Relaxed point defects in Sr3Zn2As2S2 (C2/c)

Each is one defect in a periodic cell, named by the atoms that it adds and removes. Nearby atoms may have rearranged, and its site needn't be the most stable one. Unless it was free, the lattice is the bulk crystal's, which may come from another functional.

One S vacancy (As16S15Sr24Zn16), relaxed in r2SCAN+rVV10:
71
Lattice="0.0891 -10.2303 -6.6075 0 20.4607 0 13.3015 -10.2303 -6.7149" pbc="T T T"
Zn 9.46 -8.88 -10.514
Zn 9.486 1.351 -10.533
S 11.267 -14.532 -10.45
S 11.274 -4.3 -10.448
Sr 11.69 -11.543 -10.269
Sr 11.703 -1.316 -10.283
As 11.884 -8.442 -10.193
As 11.892 1.793 -10.192
As 8.175 -6.885 -9.778
As 8.182 3.33 -9.787
Sr 8.395 -14.009 -9.738
Sr 8.398 -3.79 -9.718
S 8.799 -11.026 -9.549
Zn 10.6 -6.452 -9.46
S 8.83 -0.805 -9.547
Zn 10.606 3.777 -9.456
Sr 6.709 0.925 -8.375
Sr 6.68 -9.261 -8.298
S 11.239 -5.917 -7.152
Zn 9.435 -1.337 -7.217
S 4.619 -0.758 -7.201
Zn 9.453 8.895 -7.248
Zn 2.879 -6.52 -7.097
Zn 2.813 3.78 -7.135
S 11.233 4.307 -7.141
S 4.631 9.415 -7.066
Sr 5.02 -3.782 -6.981
Sr 11.642 1.326 -6.953
Sr 11.681 -8.904 -6.942
As 11.855 -1.775 -6.906
As 5.239 3.317 -6.922
Sr 5.034 6.45 -6.922
As 11.86 8.452 -6.91
As 5.251 -6.975 -6.69
As 8.147 -3.323 -6.483
As 8.168 6.9 -6.502
Sr 8.355 -6.428 -6.411
Sr 1.782 -1.308 -6.352
As 1.542 1.793 -6.376
Sr 8.352 3.797 -6.427
As 1.606 -8.466 -6.32
S 8.751 0.823 -6.255
Sr 1.772 8.911 -6.312
S 8.802 -9.409 -6.249
S 2.179 -4.306 -6.159
Zn 10.568 -3.766 -6.169
Zn 10.579 6.463 -6.162
Zn 3.968 1.327 -6.144
S 2.172 5.922 -6.133
Zn 4.019 11.432 -5.641
Sr 6.746 9.252 -5.071
Sr 6.645 -0.93 -5.042
Sr 0.079 -6.059 -4.949
Sr 0.081 4.164 -4.925
Zn 2.772 -3.746 -3.859
S 4.571 0.83 -3.802
Zn 2.805 6.501 -3.796
Sr 4.983 3.811 -3.68
As 5.192 -3.298 -3.57
As 5.209 6.95 -3.591
Sr 4.989 14.109 -3.597
Zn 3.98 9.182 -3.18
As 1.502 -1.767 -3.094
As 1.534 8.493 -3.096
Sr 1.72 1.33 -2.992
Sr 1.656 11.575 -2.999
Zn 3.916 -1.322 -2.78
S 2.155 4.316 -2.816
S 2.126 14.549 -2.848
Sr 0.04 6.092 -1.645
Sr 0.031 16.31 -1.635
